Relaxed structures from a DFT study of Al(CH3) adsorbed on Pt(111)

They can include metastable forms and reference structures, such as a clean host or a free molecule. Learned potentials proposed many of the starting structures, and made any amorphous part.

A slab (AlCH3Pt76), relaxed in rev-vdW-DF2 with the first 38 atoms held:
81
Lattice="12.1874 0 0 -6.0937 10.5546 0 0 0 25" pbc="T T F"
Pt 0 0 6
Pt 4.811 0.555 6
Pt 9.622 1.111 6
Pt 2.245 1.667 6
Pt 7.056 2.222 6
Pt -0.321 2.777 6
Pt 4.49 3.333 6
Pt 9.301 3.889 6
Pt 1.924 4.444 6
Pt 6.735 5 6
Pt -0.641 5.555 6
Pt 4.169 6.111 6
Pt -3.207 6.666 6
Pt 1.604 7.222 6
Pt 6.414 7.777 6
Pt -0.962 8.333 6
Pt 3.849 8.888 6
Pt -3.528 9.444 6
Pt 1.283 9.999 6
Pt 3.207 0.37 8.283
Pt 8.018 0.926 8.283
Pt 0.641 1.481 8.283
Pt 5.452 2.037 8.283
Pt 10.263 2.592 8.283
Pt 2.886 3.148 8.283
Pt 7.697 3.703 8.283
Pt 0.321 4.259 8.283
Pt 5.132 4.814 8.283
Pt -2.245 5.37 8.283
Pt 2.566 5.925 8.283
Pt 7.377 6.481 8.283
Pt 0 7.036 8.283
Pt 4.811 7.592 8.283
Pt -2.566 8.147 8.283
Pt 2.245 8.703 8.283
Pt -5.132 9.258 8.283
Pt -0.321 9.814 8.283
Pt 4.49 10.369 8.283
Pt 1.609 0.186 10.54
Pt 6.419 0.736 10.54
Pt 11.233 1.302 10.543
Pt 3.851 1.85 10.543
Pt 8.665 2.41 10.54
Pt 6.091 3.516 10.54
Pt 8.343 5.183 10.543
Pt 5.768 6.294 10.542
Pt -4.165 7.957 10.539
Pt 5.452 9.073 10.54
Pt -1.917 9.619 10.542
Pt 2.889 10.182 10.544
Pt 1.288 2.971 10.552
Pt -1.272 4.08 10.553
Pt 3.522 4.631 10.552
Pt 0.966 5.739 10.581
Pt -1.592 6.843 10.553
Pt 3.202 7.402 10.552
Pt 0.646 8.507 10.552
Pt 0.011 0.004 12.833
Pt 4.818 0.566 12.833
Pt 9.629 1.12 12.834
Pt 2.255 1.663 12.84
Pt 7.064 2.232 12.831
Pt -0.315 2.773 12.842
Pt 4.509 3.339 12.841
Pt 9.303 3.891 12.84
Pt 6.745 5.006 12.834
Pt 4.191 6.12 12.842
Pt -3.209 6.679 12.84
Pt 6.424 7.789 12.834
Pt -0.963 8.352 12.843
Pt 3.865 8.901 12.841
Pt -3.523 9.449 12.835
Pt 1.286 10.019 12.841
Pt 1.964 4.407 12.908
Pt -0.685 5.556 12.907
Pt 1.633 7.284 12.904
Al 0.975 5.754 14.719
C 0.977 5.756 16.666
H 0.663 4.774 17.047
H 1.985 5.977 17.044
H 0.282 6.52 17.045

A slab (AlCH3Pt76), relaxed in rev-vdW-DF2 with the first 38 atoms held:
81
Lattice="12.1874 0 0 -6.0937 10.5546 0 0 0 25" pbc="T T F"
Pt 0 0 6
Pt 4.811 0.555 6
Pt 9.622 1.111 6
Pt 2.245 1.667 6
Pt 7.056 2.222 6
Pt -0.321 2.777 6
Pt 4.49 3.333 6
Pt 9.301 3.889 6
Pt 1.924 4.444 6
Pt 6.735 5 6
Pt -0.641 5.555 6
Pt 4.169 6.111 6
Pt -3.207 6.666 6
Pt 1.604 7.222 6
Pt 6.414 7.777 6
Pt -0.962 8.333 6
Pt 3.849 8.888 6
Pt -3.528 9.444 6
Pt 1.283 9.999 6
Pt 3.207 0.37 8.283
Pt 8.018 0.926 8.283
Pt 0.641 1.481 8.283
Pt 5.452 2.037 8.283
Pt 10.263 2.592 8.283
Pt 2.886 3.148 8.283
Pt 7.697 3.703 8.283
Pt 0.321 4.259 8.283
Pt 5.132 4.814 8.283
Pt -2.245 5.37 8.283
Pt 2.566 5.925 8.283
Pt 7.377 6.481 8.283
Pt 0 7.036 8.283
Pt 4.811 7.592 8.283
Pt -2.566 8.147 8.283
Pt 2.245 8.703 8.283
Pt -5.132 9.258 8.283
Pt -0.321 9.814 8.283
Pt 4.49 10.369 8.283
Pt 1.614 0.197 10.546
Pt 6.411 0.74 10.544
Pt 11.232 1.3 10.544
Pt 8.655 2.405 10.54
Pt 6.084 3.516 10.546
Pt -1.276 4.067 10.543
Pt 8.336 5.183 10.539
Pt 0.972 5.726 10.545
Pt 5.77 6.294 10.544
Pt -1.597 6.845 10.54
Pt 3.212 7.399 10.545
Pt -4.165 7.966 10.54
Pt 0.648 8.509 10.541
Pt 5.459 9.078 10.541
Pt -1.919 9.631 10.543
Pt 2.889 10.182 10.538
Pt 3.848 1.857 10.571
Pt 1.296 2.962 10.572
Pt 3.527 4.62 10.571
Pt 0.011 0.006 12.836
Pt 4.83 0.549 12.849
Pt 9.629 1.116 12.831
Pt 7.067 2.231 12.837
Pt -0.328 2.784 12.85
Pt 9.309 3.899 12.831
Pt 6.747 5.007 12.837
Pt -0.637 5.566 12.836
Pt 4.182 6.134 12.849
Pt -3.2 6.673 12.831
Pt 1.607 7.231 12.837
Pt 6.423 7.783 12.832
Pt -0.956 8.338 12.833
Pt 3.854 8.9 12.832
Pt -3.52 9.447 12.835
Pt 1.294 10.008 12.831
Pt 2.238 1.634 12.922
Pt 4.54 3.346 12.919
Pt 1.907 4.488 12.919
Al 2.895 3.159 14.746
C 2.895 3.159 16.692
H 3.531 2.346 17.072
H 1.873 3.015 17.072
H 3.281 4.116 17.072
